Relaxed point defects in Pd5B (P21/c)

Each is one defect in a periodic cell, named by the atoms that it adds and removes. Nearby atoms may have rearranged, and its site needn't be the most stable one. Unless it was free, the lattice is the bulk crystal's, which may come from another functional.

One interstitial C atom (B8CPd40), relaxed in r2SCAN with the lattice free:
49
Lattice="-6.3316 -0.0088 6.4608 -12.7306 -0.0305 0.0042 6.3459 -8.1643 -0.0102" pbc="T T T"
Pd 2.192 -7.147 0.243
C -10.515 -1.036 0.249
Pd -4.152 -7.159 0.278
Pd -10.485 -3.085 0.324
Pd -4.098 -3.076 0.289
Pd 0.308 -5.171 0.956
Pd -6.048 -5.135 0.956
B -6.014 -3.01 1.019
Pd -12.405 -1.023 0.987
Pd -6.057 -0.968 0.958
B 0.252 -3.115 1.069
Pd -7.919 -7.16 1.577
Pd -1.565 -7.14 1.597
Pd -7.975 -3.088 1.639
Pd -1.67 -3.075 1.648
B 2.831 -7.065 2.163
Pd -9.863 -5.064 2.238
Pd -3.521 -1.038 2.205
B -3.498 -7.012 2.288
Pd -3.516 -5.011 2.255
Pd -9.868 -1.016 2.277
Pd 0.907 -7.152 2.894
Pd -5.449 -7.114 2.915
Pd -11.756 -3.129 2.965
Pd -5.398 -3.073 2.96
Pd -7.334 -5.121 3.474
Pd -0.97 -5.123 3.483
Pd -13.535 -1.054 3.518
Pd -7.259 -1.044 3.535
B -15.446 -1.132 4.101
Pd -9.187 -7.174 4.154
Pd -2.84 -7.159 4.238
Pd -9.224 -3.154 4.181
Pd -2.834 -3.127 4.188
B -9.128 -1.132 4.357
Pd -11.089 -5.165 4.806
Pd -4.729 -5.11 4.82
Pd -4.766 -1.045 4.809
Pd -11.12 -1.053 4.872
B -13.063 -5.206 5.416
B -6.709 -5.199 5.398
Pd -6.659 -7.237 5.465
Pd -0.318 -7.21 5.461
Pd -13.02 -3.085 5.472
Pd -6.7 -3.086 5.495
Pd -8.636 -5.139 6.121
Pd -2.263 -5.116 6.128
Pd -14.893 -1.05 6.141
Pd -8.524 -1.038 6.25

One interstitial N atom (B12NPd60), relaxed in r2SCAN with the lattice free:
73
Lattice="-6.4327 0.0002 -6.4037 -6.4141 -8.1745 0.0176 -12.7929 -0.0134 6.439" pbc="T T T"
Pd -14.414 -7.153 -4.815
Pd -8.031 -3.058 -4.759
B -10.003 -7.064 -4.23
Pd -9.98 -5.029 -4.154
Pd -9.94 -1.021 -4.138
Pd -11.934 -7.144 -3.513
Pd -11.866 -3.049 -3.437
Pd -7.43 -5.125 -2.964
Pd -13.822 -5.12 -2.934
Pd -13.735 -1.03 -2.859
Pd -7.313 -1.04 -2.876
Pd -15.675 -7.161 -2.209
Pd -9.321 -7.08 -2.224
Pd -15.702 -3.133 -2.193
Pd -9.302 -3.142 -2.229
B -15.675 -1.101 -2.158
B -9.241 -1.105 -2.148
Pd -17.515 -5.129 -1.601
Pd -11.22 -5.106 -1.618
Pd -11.232 -1.044 -1.566
Pd -4.822 -1.027 -1.583
Pd -6.779 -7.239 -0.976
B -19.431 -5.221 -1.025
B -13.185 -5.191 -1.011
B -6.938 -5.202 -0.994
Pd -13.149 -3.061 -0.96
Pd -19.514 -7.252 -0.914
Pd -13.136 -7.235 -0.945
Pd -19.514 -3.092 -0.937
Pd -6.762 -3.077 -0.947
Pd -15.098 -5.132 -0.282
Pd -8.798 -5.116 -0.269
Pd -2.214 -1.033 -0.263
Pd -21.394 -5.254 -0.192
Pd -15.036 -1.019 -0.237
Pd -8.614 -1.037 -0.229
Pd -23.446 -7.182 0.297
Pd -16.979 -7.178 0.277
Pd -10.609 -7.175 0.286
Pd -10.537 -3.05 0.325
Pd -16.919 -3.056 0.353
Pd -4.174 -2.963 0.415
Pd -18.846 -5.149 1.013
Pd -12.481 -5.141 0.985
Pd -6.125 -5.111 0.962
B -12.452 -3.021 1.042
Pd -18.908 -0.974 0.993
Pd -12.486 -0.98 0.972
Pd -6.093 -0.951 0.999
B -18.849 -3.014 1.064
B -6.199 -2.984 1.091
Pd -20.788 -7.196 1.646
Pd -14.374 -7.153 1.611
Pd -14.434 -3.065 1.602
Pd -8.115 -3.068 1.671
B -16.359 -7.105 2.201
B -9.957 -7.083 2.208
Pd -16.312 -5.067 2.244
Pd -9.948 -5.052 2.27
Pd -16.339 -1.026 2.25
Pd -9.941 -1.044 2.256
Pd -18.312 -7.196 2.892
Pd -11.892 -7.159 2.926
Pd -18.218 -3.075 2.987
Pd -11.822 -3.076 2.969
Pd -13.751 -5.132 3.496
Pd -13.703 -1.042 3.525
Pd -15.572 -3.076 4.085
Pd -15.668 -7.163 4.196
B -15.633 -0.973 4.249
Pd -17.712 -5.241 4.74
Pd -11.227 -1.037 4.85
N -16.33 -4.147 5.476

One interstitial Cl atom (B12ClPd60), relaxed in r2SCAN with the lattice free:
73
Lattice="-6.484 0.0851 -6.4148 -6.3961 -8.185 0.0569 -12.8674 0.0418 6.4222" pbc="T T T"
Pd -14.333 -7.051 -4.774
Pd -8.134 -2.979 -4.741
B -9.997 -7.041 -4.181
B -16.214 -6.934 -4.118
Pd -9.968 -4.993 -4.127
Pd -9.916 -0.901 -4.121
Pd -11.911 -7.083 -3.47
Pd -11.812 -3.001 -3.447
Pd -18.051 -6.905 -3.244
Pd -7.454 -5.06 -2.915
Pd -13.777 -4.978 -2.896
Pd -7.329 -0.972 -2.858
Pd -13.804 -1.262 -2.536
Pd -15.918 -2.916 -2.301
Pd -9.296 -7.114 -2.181
Pd -9.322 -3.056 -2.173
Pd -15.573 -7.03 -2.079
B -9.26 -1.001 -2.121
Pd -11.2 -5.081 -1.553
Pd -17.759 -4.877 -1.561
Pd -4.8 -1.038 -1.638
Pd -11.232 -0.963 -1.509
B -6.79 -5.175 -1.004
B -19.752 -5.067 -1.032
Pd -6.743 -3.05 -0.955
Pd -12.989 -7.212 -0.935
Pd -6.745 -7.21 -0.93
Pd -19.755 -7.122 -0.923
B -13.254 -5.204 -0.927
Pd -13.096 -3.089 -0.864
Pd -19.748 -2.919 -0.94
Pd -15.282 -4.72 -0.5
Pd -8.704 -5.058 -0.267
Pd -21.676 -5.019 -0.307
Pd -8.586 -0.954 -0.217
Pd -2.227 -1.008 -0.247
Pd -15.217 -0.939 -0.221
Pd -17.276 -6.997 0.212
Pd -23.526 -7.037 0.312
Pd -4.052 -3.099 0.307
Pd -17.112 -2.869 0.344
Pd -10.477 -7.109 0.379
Pd -10.508 -2.98 0.409
Pd -5.832 -1.058 0.838
Pd -12.635 -0.894 0.933
Pd -6.03 -5.155 0.987
Pd -12.416 -5.073 1.046
Pd -19.096 -4.993 0.985
B -5.992 -3.091 1.042
Pd -19.027 -0.831 0.978
Pd -14.768 -6.608 1.07
B -19.047 -2.872 1.051
B -12.474 -2.933 1.099
Pd -20.908 -7.064 1.618
Pd -14.519 -2.998 1.615
Pd -7.97 -3.005 1.667
B -16.575 -6.952 2.135
Pd -16.54 -4.893 2.215
Pd -10.094 -0.888 2.221
Cl -13.469 -7.935 2.34
Pd -9.829 -4.969 2.306
Pd -16.44 -0.938 2.254
Pd -18.463 -7.05 2.908
Pd -18.374 -2.97 2.965
Pd -11.925 -3.008 3.007
Pd -13.912 -5.054 3.459
Pd -13.795 -0.967 3.501
Pd -15.865 -7.055 4.159
Pd -15.777 -3.076 4.16
B -15.687 -1.024 4.234
B -9.381 -0.959 4.253
Pd -17.687 -5.043 4.802
Pd -11.354 -0.948 4.837

One interstitial F atom (B12FPd60), relaxed in r2SCAN with the lattice free:
73
Lattice="-6.4216 0.0008 -6.4346 -6.3902 -8.1995 0.0055 -12.7374 -0.0097 6.4365" pbc="T T T"
Pd -6.091 -1.002 -5.236
Pd -14.366 -7.171 -4.853
Pd -8.059 -3.056 -4.813
B -9.971 -7.11 -4.261
Pd -9.921 -5.068 -4.186
Pd -9.971 -1.038 -4.146
Pd -11.886 -7.126 -3.502
Pd -11.801 -3.097 -3.468
Pd -13.769 -5.135 -2.959
Pd -7.391 -5.098 -2.982
Pd -13.614 -1.046 -2.94
Pd -7.33 -1.019 -2.857
Pd -15.654 -7.168 -2.252
Pd -9.268 -7.157 -2.251
Pd -15.615 -3.183 -2.255
Pd -9.271 -3.142 -2.246
B -15.475 -1.123 -2.2
B -9.247 -1.099 -2.169
Pd -17.527 -5.173 -1.644
Pd -11.155 -5.118 -1.626
Pd -11.203 -1.05 -1.576
Pd -4.868 -1.009 -1.619
Pd -19.459 -7.288 -0.984
Pd -13.114 -7.226 -0.96
Pd -6.745 -7.046 -0.971
B -19.531 -5.281 -1.032
B -13.137 -5.187 -1.029
B -6.757 -5.08 -1.041
Pd -19.514 -3.268 -0.954
Pd -13.089 -3.073 -0.971
Pd -6.725 -3.017 -0.96
Pd -21.481 -5.18 -0.317
Pd -15.072 -5.151 -0.322
Pd -8.703 -5.091 -0.307
Pd -14.921 -1.048 -0.23
Pd -8.597 -1.024 -0.249
Pd -2.462 -1.007 -0.212
Pd -23.362 -7.197 0.251
Pd -16.924 -7.185 0.268
Pd -10.587 -7.127 0.265
Pd -16.896 -3.085 0.301
Pd -10.484 -3.061 0.335
Pd -4.119 -3.098 0.318
Pd -12.393 -0.963 0.934
Pd -6.042 -0.949 0.947
Pd -18.815 -5.191 0.988
Pd -12.445 -5.125 0.972
Pd -6.055 -5.11 0.988
B -6.029 -2.988 1.05
B -18.805 -3.076 1.07
B -12.421 -3 1.052
Pd -20.736 -7.15 1.545
Pd -14.328 -7.171 1.579
Pd -14.413 -3.13 1.589
Pd -8.002 -3.074 1.635
B -16.312 -7.124 2.21
B -9.914 -7.109 2.182
Pd -9.889 -5.061 2.246
Pd -16.311 -1.044 2.214
Pd -9.845 -1.043 2.229
Pd -16.283 -5.078 2.251
Pd -18.246 -7.196 2.911
Pd -11.849 -7.158 2.889
Pd -18.161 -3.106 2.994
Pd -11.778 -3.072 2.977
Pd -13.784 -1.048 3.273
Pd -13.736 -5.156 3.454
Pd -15.572 -7.161 4.18
Pd -15.613 -3.143 4.183
B -15.626 -1.099 4.218
Pd -17.493 -5.122 4.797
Pd -10.943 -1.059 4.808
F -13.013 -1.045 5.417

One interstitial O atom (B12OPd60), relaxed in r2SCAN with the lattice free:
73
Lattice="-6.4544 0.0113 -6.4353 -6.3856 -8.1677 -0.0182 -12.7656 0.0382 6.4004" pbc="T T T"
Pd -14.401 -7.101 -4.871
Pd -8.116 -3.054 -4.822
B -9.958 -7.058 -4.278
Pd -9.969 -5.019 -4.185
Pd -9.947 -0.991 -4.192
Pd -11.903 -7.126 -3.614
Pd -11.829 -3.022 -3.474
Pd -7.418 -5.083 -2.983
Pd -13.733 -5.047 -2.971
Pd -7.333 -1.074 -2.973
Pd -13.733 -0.988 -2.89
Pd -15.635 -7.072 -2.26
Pd -9.286 -7.13 -2.273
Pd -9.299 -3.092 -2.256
Pd -15.694 -3.014 -2.289
B -15.681 -0.984 -2.208
B -9.243 -1.04 -2.2
Pd -17.714 -5.023 -1.774
Pd -11.157 -5.098 -1.616
Pd -4.789 -1.146 -1.642
Pd -11.223 -0.976 -1.593
Pd -12.921 -7.466 -1.141
B -19.65 -5.108 -1.083
B -13.115 -5.107 -1.054
B -6.779 -5.143 -1.06
Pd -19.543 -7.153 -1.021
Pd -6.742 -7.183 -0.998
Pd -19.584 -2.976 -1.028
Pd -13.118 -3.007 -0.98
Pd -6.745 -3.029 -0.973
Pd -21.546 -5.052 -0.357
Pd -15.507 -4.882 -0.379
Pd -8.697 -5.079 -0.326
Pd -15.027 -0.952 -0.285
Pd -8.601 -0.973 -0.277
Pd -2.224 -1.013 -0.271
O -13.702 -5.824 -0.064
Pd -10.531 -7.161 0.235
Pd -23.4 -7.075 0.205
Pd -17.003 -7.097 0.218
Pd -10.466 -2.965 0.304
Pd -4.1 -3.049 0.311
Pd -17.018 -2.869 0.27
Pd -6.062 -5.101 0.936
Pd -18.878 -5.043 0.887
Pd -18.921 -0.87 0.911
Pd -12.484 -0.896 0.93
B -6.018 -2.994 1.032
B -18.934 -2.915 0.986
B -12.42 -2.937 1.025
Pd -6.036 -0.957 0.981
Pd -12.132 -5 1.196
Pd -20.758 -7.071 1.522
Pd -14.426 -3.007 1.561
Pd -7.994 -2.983 1.617
Pd -14.369 -7.185 1.659
B -16.362 -7.02 2.154
B -9.919 -7.023 2.179
Pd -16.349 -4.976 2.207
Pd -16.32 -0.971 2.201
Pd -9.927 -0.97 2.227
Pd -9.753 -4.978 2.291
Pd -18.292 -7.061 2.842
Pd -11.827 -7.154 2.91
Pd -18.229 -3.036 2.889
Pd -11.77 -2.925 2.959
Pd -13.79 -5.063 3.41
Pd -13.678 -0.964 3.475
Pd -15.65 -3.098 4.123
Pd -15.663 -7.063 4.165
B -15.577 -1.049 4.186
Pd -17.56 -5.051 4.753
Pd -11.217 -0.92 4.814
